Relaxed surfaces of Y3Au4Zn2 (Amm2)

Miller indices refer to the conventional cell with roughly a = 3.9 Å, b = 12.8 Å, c = 7.6 Å. A slab's termination, or an adsorbate's site, needn't be the most stable one. Unless it was free, the lattice is the bulk crystal's, which may come from another functional.

A (131) slab (16 Au, 12 Y and 8 Zn atoms), relaxed in r2SCAN with the first 18 atoms held:
36
Lattice="8.3914 0 0 -1.7284 8.3554 0 0 0 24.6263" pbc="T T F"
Zn 0.356 4.664 10.321
Au 2.128 6.647 10.334
Au 3.708 1.181 10.885
Y 6.67 2.234 10.858
Zn 4.641 7.297 10.918
Y -0.551 7.706 11.245
Y 3.47 4.23 11.367
Au 6.322 5.179 11.494
Au 1.131 2.358 11.635
Au 5.596 0.399 13.005
Zn 2.096 6.771 12.991
Y 0.018 4.34 13.529
Zn 8.109 1.049 13.589
Au 5.447 3.288 13.556
Y 2.917 1.457 13.915
Y 5.209 6.337 14.038
Au -0.33 7.286 14.165
Au 2.87 4.465 14.306
Au 0.403 4.663 7.72
Zn 7.068 2.701 7.881
Y 4.933 0.11 8.321
Zn 2.954 5.168 8.288
Au 0.228 7.531 8.37
Y 6.063 5.686 8.62
Y 1.732 2.15 8.722
Au 4.587 3.108 8.736
Au 7.766 0.312 8.87
Zn 5.593 0.586 15.711
Au 7.374 2.543 15.713
Y 1.82 6.559 16.047
Zn 1.425 3.193 16.192
Au -1.076 5.371 16.174
Y 4.737 3.54 16.468
Y 0.253 0.119 16.584
Au 3.069 1.085 16.737
Au 4.664 6.531 16.826

A (131) slab (32 Au, 24 Y and 16 Zn atoms), relaxed in r2SCAN with the first 28 atoms held:
72
Lattice="8.5322 0 0 3.3997 16.4349 0 0 0 25.9825" pbc="T T F"
Au 0.957 2.656 11.69
Zn 7.906 4.794 11.677
Au 2.657 10.874 11.69
Zn 9.606 13.011 11.677
Au 3.816 2.217 12.241
Y 5.947 7.32 12.214
Au 5.516 10.434 12.241
Y 7.646 15.538 12.214
Zn 1.084 0.064 12.274
Zn 2.784 8.282 12.274
Y 2.536 5.066 12.601
Y 4.236 13.283 12.601
Y 6.851 1.832 12.723
Y 8.55 10.05 12.723
Au 8.902 7.065 12.85
Au 10.602 15.282 12.85
Au 5.491 4.502 12.991
Au 7.191 12.72 12.991
Zn 1.084 2.663 14.347
Zn 2.784 10.881 14.347
Au 2.668 0.526 14.361
Au 4.368 8.743 14.361
Au 5.527 0.087 14.912
Y 7.658 5.19 14.885
Zn 4.495 6.151 14.945
Au 7.227 8.304 14.912
Y 9.357 13.408 14.885
Zn 6.195 14.369 14.945
Au 0.306 0.79 7.875
Au 7.867 4.815 9.07
Au 9.62 12.952 9.087
Zn 6.295 6.873 9.221
Zn 8.062 15.04 9.258
Zn 9.579 10.359 9.636
Y 2.516 1.196 9.659
Zn 7.79 2.253 9.684
Au 2.186 4.353 9.732
Y 4.214 9.457 9.672
Au 3.923 12.542 9.727
Y 11.187 15.447 9.926
Y 9.453 7.235 9.982
Au 5.509 0.963 10.131
Y 5.141 3.962 10.088
Au 7.224 9.185 10.087
Y 6.886 12.146 10.072
Au 3.833 6.648 10.225
Au 5.582 14.805 10.253
Y 4.234 2.938 15.237
Y 5.956 11.168 15.239
Y 3.413 16.132 15.349
Y 1.733 7.924 15.378
Au 2.1 4.941 15.499
Au 3.812 13.146 15.516
Au 7.185 2.359 15.701
Au 8.908 10.549 15.719
Zn 4.574 8.696 16.987
Zn 2.847 0.492 17.061
Au 6.124 6.551 17.076
Au 7.805 14.769 17.071
Y 0.936 2.989 17.383
Y 2.671 11.155 17.356
Zn 6.198 4.031 17.538
Au 8.977 6.23 17.481
Au 10.588 14.227 17.528
Zn 7.972 12.249 17.579
Y 5.893 0.721 17.823
Y 7.608 8.936 17.8
Y 3.448 5.882 17.898
Y 5.174 14.019 17.936
Au 0.318 0.188 18.141
Au 3.829 2.896 18.067
Au 5.557 11.054 18.082

A (102) slab (16 Au, 12 Y and 8 Zn atoms), relaxed in r2SCAN with the first 18 atoms held:
36
Lattice="8.3914 0 0 -1.4444 8.2662 0 0 0 24.9601" pbc="T T F"
Au 6.31 4.005 10.349
Au 2.859 6.906 10.349
Y 6.09 1.071 10.661
Y 0.007 6.183 10.661
Zn 2.89 0.855 11.138
Zn 0.345 2.994 11.138
Y 3.459 4.115 11.3
Au 5.436 6.468 11.675
Au 0.378 0.449 11.911
Au 4.571 1.935 13.049
Au 1.119 4.836 13.049
Y 6.659 4.114 13.361
Y 2.906 7.268 13.361
Zn 6.997 0.924 13.837
Zn -0.294 7.051 13.837
Y 1.719 2.046 14
Au 3.697 4.399 14.374
Au 5.585 6.646 14.611
Au 5.962 0.82 7.806
Au -0.218 6.014 7.806
Y 3.135 0.043 8.1
Y -0.497 3.095 8.1
Zn 4.573 3.019 8.469
Zn 2.187 5.024 8.469
Y 5.246 6.242 8.652
Au 0.218 0.259 8.932
Au 2.124 2.527 9.166
Au 7.709 2.758 15.845
Au 1.39 8.069 15.845
Y 4.89 1.984 16.007
Y 1.113 5.158 16.007
Zn 6.249 4.908 16.452
Zn 3.759 7.001 16.452
Y 6.937 8.254 16.574
Au 2.002 2.382 16.854
Au 3.795 4.516 17.334

A (120) slab (32 Au, 24 Y and 16 Zn atoms), relaxed in r2SCAN with the first 26 atoms held:
72
Lattice="8.3914 0 0 -1.4556 13.5905 0 0 0 28.4351" pbc="T T F"
Au 4.104 5.86 12.086
Au -0.819 12.655 12.086
Au 4.83 0.871 12.576
Y 6.956 5.038 12.576
Au -0.094 7.666 12.576
Y 2.033 11.833 12.576
Au 0.904 3.211 13.065
Au 4.372 10.006 13.065
Zn 1.679 5.848 13.368
Zn 5.147 12.643 13.368
Y 3.756 3.402 13.829
Y 7.224 10.197 13.829
Au 6.718 2.423 14.218
Au 1.795 9.219 14.218
Y 0.857 0.599 14.607
Y 4.325 7.394 14.607
Zn 4.057 0.351 15.067
Zn 7.525 7.147 15.067
Au 5.844 4.972 15.37
Au 0.921 11.768 15.37
Y 0.304 4.15 15.859
Au 1.646 6.778 15.859
Y 3.772 10.945 15.859
Au 5.114 13.574 15.859
Au 2.644 2.323 16.349
Au 6.112 9.118 16.349
Au 6.902 11.048 7.95
Y 5.729 2.236 8.314
Y 0.757 9.119 8.3
Zn 0.589 2.095 8.735
Zn 4.034 8.9 8.686
Au 5.911 13.555 8.821
Au 2.419 6.795 8.91
Au 3.066 1.8 9.321
Au 6.507 8.549 9.285
Y 0.384 12.753 9.341
Y 5.269 5.959 9.392
Au 7.543 4.089 9.729
Au 2.646 10.885 9.753
Zn -0.092 6.664 10.004
Zn 3.404 13.464 10.036
Y 1.986 4.337 10.566
Y 5.484 11.139 10.579
Au 4.928 3.349 10.895
Au 0.07 10.122 10.997
Y 7.465 1.476 11.368
Y 2.558 8.271 11.376
Zn 2.309 1.235 11.843
Zn 5.78 8.042 11.817
Zn 3.421 4.951 16.596
Zn 6.896 11.756 16.613
Y 5.502 2.472 17.078
Y 0.593 9.279 17.053
Au 0.071 1.55 17.436
Au 3.591 8.319 17.539
Y 6.102 6.526 17.866
Y 1.206 13.32 17.861
Zn 0.83 6.209 18.399
Zn 4.294 13 18.436
Au 7.584 4.09 18.677
Au 2.647 10.866 18.711
Y 5.492 10.135 19.049
Y 2.036 3.34 19.089
Au 3.44 5.887 19.122
Au 6.877 12.649 19.141
Au -0.576 8.315 19.505
Au 4.391 1.493 19.634
Zn 5.14 4.057 19.708
Zn 0.214 10.848 19.748
Y 7.249 1.538 20.13
Y 2.231 8.291 20.122
Au 1.75 0.832 20.487

A (100) slab (12 Au, 9 Y and 6 Zn atoms), relaxed in r2SCAN with the first 9 atoms held:
27
Lattice="7.4712 0 0 -3.5761 6.5597 0 0 0 24.8516" pbc="T T F"
Y 3.584 1.235 11.471
Y -0.631 3.738 11.471
Au 2.378 4.005 11.471
Y 3.885 6.542 11.471
Au 5.81 1.618 13.381
Au 1.234 2.078 13.381
Zn 4.223 3.856 13.381
Zn 1.364 5.554 13.381
Au -1.36 5.876 13.381
Au 2.374 3.998 7.675
Y 3.561 1.32 7.804
Y -0.546 3.759 7.804
Y 3.846 6.477 7.797
Au 5.816 1.629 9.51
Au 1.218 2.051 9.538
Au -1.353 5.886 9.51
Zn 4.254 3.875 9.577
Zn 1.366 5.59 9.577
Y 3.551 1.257 15.263
Y -0.596 3.72 15.263
Y 3.871 6.519 15.261
Au 2.382 4.011 15.38
Au 1.165 1.962 17.004
Zn 4.383 3.855 17.042
Zn 1.286 5.694 17.042
Au 5.767 1.613 17.148
Au -1.344 5.835 17.148

A (122) slab (20 Au, 15 Y and 10 Zn atoms), relaxed in r2SCAN with the first 16 atoms held:
45
Lattice="7.4712 0 0 3.5761 10.0707 0 0 0 26.9527" pbc="T T F"
Zn 7.799 9.008 11.837
Au 5.81 3.294 12.627
Y 7.461 5.809 12.63
Y 6.84 0.464 12.991
Au 1.234 2.995 12.976
Zn 4.94 7.903 13.125
Au 2.378 0.29 13.194
Au 9.687 7.693 13.369
Y 3.584 4.994 13.581
Zn 4.223 1.837 14.325
Au 5.81 6.193 15.116
Y 7.461 8.708 15.119
Y 6.84 3.363 15.48
Au 8.705 5.894 15.465
Zn 1.364 0.731 15.613
Au 2.378 3.189 15.683
Y 0.06 0.003 7.771
Au 9.411 7.589 7.787
Y 2.972 4.724 8.077
Au 4.783 7.327 8.137
Zn 4.938 2.195 8.276
Au 5.931 4.603 8.259
Au 2.304 1.876 8.375
Y 7.134 9.222 8.706
Zn 7.799 6.092 9.307
Au 5.788 0.424 10.094
Y 7.501 2.9 10.11
Au 1.206 0.108 10.479
Y 2.953 7.675 10.521
Zn 4.93 5.017 10.701
Au 2.234 4.797 10.838
Au 5.983 7.45 10.754
Y 3.54 2.097 11.171
Au 6.103 0.552 15.84
Y 3.623 7.948 16.027
Zn 4.223 4.744 16.862
Y 3.883 1.538 17.553
Au 5.922 9.105 17.696
Y 6.899 6.333 17.913
Zn 1.376 3.764 18.021
Au 8.847 8.835 17.955
Au 2.432 6.107 18.161
Y 7.606 0.888 18.311
Au 6.127 3.44 18.274
Zn 3.927 7.956 18.977

A (140) slab (40 Au, 30 Y and 20 Zn atoms), relaxed in r2SCAN with the first 28 atoms held:
90
Lattice="10.6868 0 0 -5.2407 14.253 0 0 0 27.5931" pbc="T T F"
Au 5.272 5.571 11.834
Au -2.692 12.697 11.834
Y 0.673 0.731 11.92
Y 3.396 7.857 11.92
Au 8.69 2.259 12.567
Au 0.726 9.386 12.567
Y 5.681 2.901 13.214
Y -2.283 10.027 13.214
Au 2.759 2.448 13.3
Au 5.482 9.574 13.3
Y 0.239 4.014 13.797
Zn 3.367 5.106 13.753
Au 1.292 6.77 13.797
Zn -1.364 6.914 13.84
Y 2.962 11.14 13.797
Zn 6.09 12.233 13.753
Au 4.015 13.897 13.797
Zn 1.36 14.04 13.84
Au 8.004 4.527 14.293
Au 0.04 11.653 14.293
Y 6.128 6.813 14.379
Y -1.836 13.94 14.379
Au 0.735 1.216 15.026
Au 3.458 8.342 15.026
Y 8.413 1.857 15.673
Y 0.449 8.983 15.673
Au 5.491 1.404 15.759
Au -2.473 8.53 15.759
Au 5.748 11.366 8.028
Au 8.05 4.652 8.543
Y 0.207 5.288 8.545
Au 0.074 11.761 8.528
Y 2.94 12.347 8.494
Zn 5.839 0.163 8.885
Y 5.458 6.152 8.947
Zn -2.121 7.305 8.901
Au 6.519 8.869 8.935
Y -2.553 13.23 8.917
Au 3.771 1.754 8.997
Zn 1.191 1.895 9.043
Zn 3.905 9.041 8.968
Au 2.611 6.699 9.325
Au 5.279 13.895 9.297
Y 8.565 1.798 9.522
Y 0.613 8.904 9.518
Au 5.897 3.331 10.05
Au -2.038 10.439 10.083
Au 0.014 3.519 10.793
Y 2.926 4.043 10.794
Au 2.723 10.637 10.794
Y 5.635 11.176 10.849
Zn 0.653 6.174 11.333
Zn 3.367 13.307 11.32
Au 6.537 0.713 11.378
Y 8.195 5.05 11.388
Au -1.417 7.833 11.391
Zn 6.625 7.939 11.427
Y 0.226 12.177 11.365
Zn 3.902 0.795 11.461
Zn 6.052 4.058 16.135
Y 2.972 2.966 16.216
Au 4.032 5.756 16.209
Y 5.686 10.085 16.218
Zn -1.904 11.198 16.166
Au -3.944 12.879 16.211
Zn 1.38 5.901 16.26
Zn 4.095 13.022 16.275
Y 0.987 12.944 16.748
Au 0.078 3.5 16.793
Y -1.738 5.831 16.798
Au 2.805 10.6 16.805
Au 3.503 0.159 17.508
Au 6.248 7.278 17.543
Y 0.52 0.796 18.069
Y 3.218 7.901 18.079
Au 8.308 0.487 18.29
Au 0.264 7.595 18.27
Zn 8.812 3.071 18.552
Au 6.797 4.685 18.597
Y -2.227 9.084 18.646
Zn 0.853 10.202 18.623
Y 5.743 1.899 18.677
Zn 4.203 4.897 18.705
Au -1.209 11.82 18.662
Zn -3.79 11.998 18.697
Y 1.118 4.939 19.047
Au 2.819 2.57 19.055
Au 5.517 9.679 19.061
Y 3.777 12.031 19.1
Au 1.026 13.18 19.568

A (111) slab (16 Au, 12 Y and 8 Zn atoms), relaxed in r2SCAN with the first 13 atoms held:
36
Lattice="7.4712 0 0 3.5761 7.5913 0 0 0 28.1745" pbc="T T F"
Y 6.84 0.616 12.211
Au 2.378 0.385 12.346
Au 5.81 3.409 12.795
Au 8.705 3.012 13.026
Y 7.461 5.784 13.623
Zn 4.223 1.475 13.921
Y 3.584 4.702 14.253
Zn 1.364 0.008 14.776
Au 9.687 7.321 14.938
Y 6.84 2.539 15.513
Au 2.378 2.308 15.647
Au 5.81 5.332 16.097
Au 8.705 4.935 16.328
Y 3.424 0.865 7.949
Zn 4.918 3.802 8.364
Au 2.314 3.538 8.461
Au 5.9 6.062 9.047
Y 10.445 6.38 8.998
Au 5.767 1.511 9.449
Au 1.147 1.155 9.731
Y 7.45 3.867 10.286
Zn 7.805 7.101 10.604
Y 3.558 2.756 11.016
Zn 4.931 5.664 11.528
Au 9.683 5.403 11.621
Y 3.878 0.135 16.907
Zn 4.219 3.428 17.197
Y 3.618 6.723 17.491
Zn 1.367 1.94 18.151
Au 6.156 1.707 18.253
Y 6.922 4.47 18.774
Au 2.374 4.254 18.993
Au 8.739 6.844 19.396
Au 5.84 7.236 19.386
Y 3.882 2.044 19.992
Zn 4.359 5.276 20.194
